Relaxed structures from a DFT study of interstitial H at the Σ5 (310)[001] symmetric tilt grain boundary in CsCl-type RuAl

They can include metastable forms and reference structures, such as a clean host or a free molecule. Learned potentials proposed many of the starting structures, and made any amorphous part.

A bicrystal and its third vector (78 Al, 1 H and 78 Ru atoms), relaxed in r2SCAN:
157
Lattice="8.9491 0 0 0 9.4332 -0.0136 0 -0.0362 25.0674" pbc="T T T"
Ru 1.492 8.68 0.613
Ru 4.475 8.681 0.613
Ru 7.459 8.681 0.613
Al 0.001 4.093 0.861
Al 2.983 4.093 0.861
Al 5.967 4.093 0.86
Ru 1.492 5.919 1.699
Ru 4.474 5.92 1.695
Ru 7.459 5.92 1.695
Al 0.001 0.98 1.963
Al 2.983 0.98 1.963
Al 5.967 0.98 1.963
Ru 1.492 2.958 2.54
Ru 4.475 2.958 2.539
Ru 7.458 2.958 2.539
Al 0.001 7.751 2.631
Al 2.984 7.751 2.632
Al 5.967 7.75 2.629
Al 0 4.8 3.628
Al 2.985 4.8 3.628
Al 5.967 4.8 3.625
Ru 1.492 0.101 3.688
Ru 4.476 0.101 3.688
Ru 7.457 0.101 3.688
Al 0.001 2.03 4.541
Al 2.983 2.03 4.541
Al 5.967 2.03 4.541
Ru 1.492 6.711 4.484
Ru 4.476 6.712 4.482
Ru 7.457 6.712 4.482
Ru 1.492 3.871 5.496
Ru 4.477 3.87 5.496
Ru 7.456 3.87 5.496
Al 0.002 8.548 5.552
Al 2.983 8.548 5.551
Al 5.967 8.548 5.553
Ru 1.492 1.04 6.432
Ru 4.475 1.038 6.433
Ru 7.458 1.038 6.433
Al 2.989 5.798 6.368
Al 5.967 5.799 6.368
Al 8.945 5.798 6.368
Al 2.99 2.884 7.395
Al 5.967 2.883 7.401
Al 8.943 2.884 7.395
Ru 1.492 7.624 7.416
Ru 4.476 7.625 7.418
Ru 7.458 7.625 7.418
Ru 1.492 4.827 8.227
Ru 4.482 4.825 8.24
Ru 7.451 4.825 8.24
Al 2.986 0.116 8.308
Al 5.967 0.118 8.312
Al 8.947 0.116 8.308
Ru 1.492 1.981 9.344
Al 0.001 6.609 9.302
Al 2.983 6.609 9.302
Al 5.967 6.603 9.306
Ru 4.473 1.99 9.382
Ru 7.46 1.99 9.382
Al 5.967 3.946 10.036
Al 0.004 3.96 9.986
Al 2.98 3.96 9.986
Ru 1.492 8.478 10.193
Ru 4.476 8.468 10.193
Ru 7.457 8.468 10.193
Al 2.99 0.793 11.019
Al 5.967 0.784 11.027
Al 8.944 0.793 11.019
Ru 1.492 5.612 11.344
Ru 4.472 5.607 11.358
Ru 7.462 5.607 11.358
Al 5.967 7.646 11.979
Al 0.011 7.651 11.979
Al 2.974 7.651 11.979
Ru 3.188 2.916 12.15
Ru 8.746 2.916 12.15
Ru 5.967 2.865 12.258
H 1.492 2.371 12.711
Ru 1.492 0.558 13.121
Ru 4.494 0.69 13.158
Ru 7.44 0.69 13.158
Al 0.001 5.276 13.389
Al 2.984 5.276 13.389
Al 5.967 5.288 13.399
Ru 1.492 3.448 14.211
Ru 4.489 3.444 14.283
Ru 7.445 3.444 14.283
Al 2.991 8.375 14.513
Al 5.967 8.378 14.512
Al 8.943 8.375 14.513
Ru 1.493 6.399 15.089
Ru 4.473 6.4 15.087
Ru 7.461 6.4 15.087
Al 0.01 1.608 15.169
Al 2.975 1.608 15.169
Al 5.967 1.602 15.186
Al 0.014 4.553 16.163
Al 2.971 4.553 16.163
Al 5.967 4.568 16.185
Ru 1.493 9.255 16.235
Ru 4.475 9.261 16.237
Ru 7.459 9.261 16.237
Ru 1.492 2.645 17.03
Ru 4.476 2.645 17.037
Ru 7.458 2.645 17.037
Al 0.003 7.326 17.086
Al 2.982 7.326 17.086
Al 5.967 7.325 17.087
Ru 1.493 5.485 18.044
Ru 4.471 5.486 18.043
Ru 7.464 5.486 18.043
Al 0.004 0.811 18.099
Al 2.981 0.811 18.099
Al 5.967 0.809 18.103
Al 0.003 3.559 18.921
Al 2.982 3.559 18.921
Al 5.967 3.564 18.922
Ru 1.492 8.316 18.978
Ru 4.475 8.316 18.975
Ru 7.459 8.316 18.975
Al 0.001 6.472 19.946
Al 2.984 6.472 19.946
Al 5.967 6.469 19.942
Ru 1.493 1.73 19.964
Ru 4.475 1.733 19.965
Ru 7.459 1.733 19.965
Ru 1.492 4.535 20.791
Ru 4.475 4.532 20.792
Ru 7.459 4.533 20.792
Al 5.967 9.235 20.849
Al 0.001 9.235 20.851
Al 2.984 9.235 20.851
Al 0.002 2.751 21.851
Al 2.982 2.751 21.851
Al 5.967 2.751 21.852
Ru 1.492 7.37 21.913
Ru 4.476 7.37 21.91
Ru 7.458 7.37 21.91
Al 0.001 5.408 22.566
Al 2.984 5.408 22.566
Al 5.967 5.408 22.565
Ru 1.492 0.876 22.733
Ru 4.476 0.876 22.732
Ru 7.458 0.876 22.732
Al 0 8.556 23.563
Al 2.985 8.556 23.563
Al 5.967 8.556 23.562
Ru 1.492 3.739 23.901
Ru 4.475 3.739 23.9
Ru 7.458 3.739 23.9
Al 0.001 1.707 24.507
Al 2.984 1.707 24.507
Al 5.967 1.707 24.507
Ru 0.006 6.463 24.765
Ru 2.978 6.463 24.765
Ru 5.967 6.463 24.765

A bicrystal and its third vector (78 Al and 78 Ru atoms), relaxed in r2SCAN:
156
Lattice="8.9491 0 0 0 9.4332 0 0 0 25.0349" pbc="T T T"
Ru 1.492 8.68 0.612
Ru 4.475 8.68 0.612
Ru 7.458 8.68 0.612
Al 0 4.096 0.859
Al 2.983 4.096 0.859
Al 5.966 4.096 0.859
Ru 1.492 5.922 1.695
Ru 4.475 5.922 1.695
Ru 7.458 5.922 1.695
Al 0 0.98 1.961
Al 2.983 0.98 1.961
Al 5.966 0.98 1.961
Ru 1.492 2.959 2.536
Ru 4.475 2.959 2.536
Ru 7.458 2.959 2.536
Al 0 7.751 2.632
Al 2.983 7.751 2.632
Al 5.966 7.751 2.632
Al 0 4.802 3.625
Al 2.983 4.802 3.625
Al 5.966 4.802 3.625
Ru 1.492 0.102 3.685
Ru 4.475 0.102 3.685
Ru 7.458 0.102 3.685
Al 0 2.034 4.536
Al 2.983 2.034 4.536
Al 5.966 2.034 4.536
Ru 1.492 6.712 4.483
Ru 4.475 6.712 4.483
Ru 7.458 6.712 4.483
Ru 1.492 3.873 5.494
Ru 4.475 3.873 5.494
Ru 7.458 3.873 5.494
Al 0 8.549 5.549
Al 2.983 8.549 5.549
Al 5.966 8.549 5.549
Ru 1.492 1.042 6.426
Ru 4.475 1.042 6.426
Ru 7.458 1.042 6.426
Al 0 5.797 6.372
Al 2.983 5.797 6.372
Al 5.966 5.797 6.372
Al 0 2.888 7.395
Al 2.983 2.888 7.395
Al 5.966 2.888 7.395
Ru 1.492 7.627 7.413
Ru 4.475 7.627 7.413
Ru 7.458 7.627 7.413
Ru 1.492 4.825 8.243
Ru 4.475 4.825 8.243
Ru 7.458 4.825 8.243
Al 0 0.124 8.3
Al 2.983 0.124 8.3
Al 5.966 0.124 8.3
Al 0 6.608 9.3
Al 2.983 6.608 9.3
Al 5.966 6.608 9.3
Ru 1.492 1.989 9.361
Ru 4.475 1.989 9.361
Ru 7.458 1.989 9.361
Al 0 3.951 10.016
Al 2.983 3.951 10.016
Al 5.966 3.951 10.016
Ru 1.492 8.483 10.183
Ru 4.475 8.483 10.183
Ru 7.458 8.483 10.183
Al 0 0.803 11.012
Al 2.983 0.803 11.012
Al 5.966 0.803 11.012
Ru 1.492 5.62 11.35
Ru 4.475 5.62 11.35
Ru 7.458 5.62 11.35
Al 0 7.652 11.957
Al 2.983 7.652 11.957
Al 5.966 7.652 11.957
Ru 0 2.896 12.214
Ru 2.983 2.896 12.214
Ru 5.966 2.896 12.214
Ru 1.492 0.753 13.129
Ru 4.475 0.753 13.129
Ru 7.458 0.753 13.129
Al 0 5.337 13.376
Al 2.983 5.337 13.376
Al 5.966 5.337 13.376
Ru 1.492 3.511 14.213
Ru 4.475 3.511 14.213
Ru 7.458 3.511 14.213
Al 0 8.453 14.478
Al 2.983 8.453 14.478
Al 5.966 8.453 14.478
Al 0 1.682 15.149
Al 2.983 1.682 15.149
Al 5.966 1.682 15.149
Ru 1.492 6.474 15.053
Ru 4.475 6.474 15.053
Ru 7.458 6.474 15.053
Al 0 4.632 16.142
Al 2.983 4.632 16.142
Al 5.966 4.632 16.142
Ru 1.492 9.331 16.203
Ru 4.475 9.331 16.203
Ru 7.458 9.331 16.203
Ru 1.492 2.721 17.001
Ru 4.475 2.721 17.001
Ru 7.458 2.721 17.001
Al 0 7.4 17.054
Al 2.983 7.4 17.054
Al 5.966 7.4 17.054
Ru 1.492 5.561 18.012
Ru 4.475 5.561 18.012
Ru 7.458 5.561 18.012
Al 0 0.884 18.066
Al 2.983 0.884 18.066
Al 5.966 0.884 18.066
Al 0 3.636 18.89
Al 2.983 3.636 18.89
Al 5.966 3.636 18.89
Ru 1.492 8.391 18.943
Ru 4.475 8.391 18.943
Ru 7.458 8.391 18.943
Ru 1.492 1.806 19.931
Ru 4.475 1.806 19.931
Ru 7.458 1.806 19.931
Al 0 6.545 19.913
Al 2.983 6.545 19.913
Al 5.966 6.545 19.913
Ru 1.492 4.608 20.76
Ru 4.475 4.608 20.76
Ru 7.458 4.608 20.76
Al 0 9.309 20.817
Al 2.983 9.309 20.817
Al 5.966 9.309 20.817
Al 0 2.825 21.818
Al 2.983 2.825 21.818
Al 5.966 2.825 21.818
Ru 1.492 7.444 21.878
Ru 4.475 7.444 21.878
Ru 7.458 7.444 21.878
Al 0 5.482 22.533
Al 2.983 5.482 22.533
Al 5.966 5.482 22.533
Ru 1.492 0.95 22.7
Ru 4.475 0.95 22.7
Ru 7.458 0.95 22.7
Al 0 8.631 23.529
Al 2.983 8.631 23.529
Al 5.966 8.631 23.529
Ru 1.492 3.813 23.867
Ru 4.475 3.813 23.867
Ru 7.458 3.813 23.867
Al 0 1.781 24.474
Al 2.983 1.781 24.474
Al 5.966 1.781 24.474
Ru 0 6.538 24.731
Ru 2.983 6.538 24.731
Ru 5.966 6.538 24.731
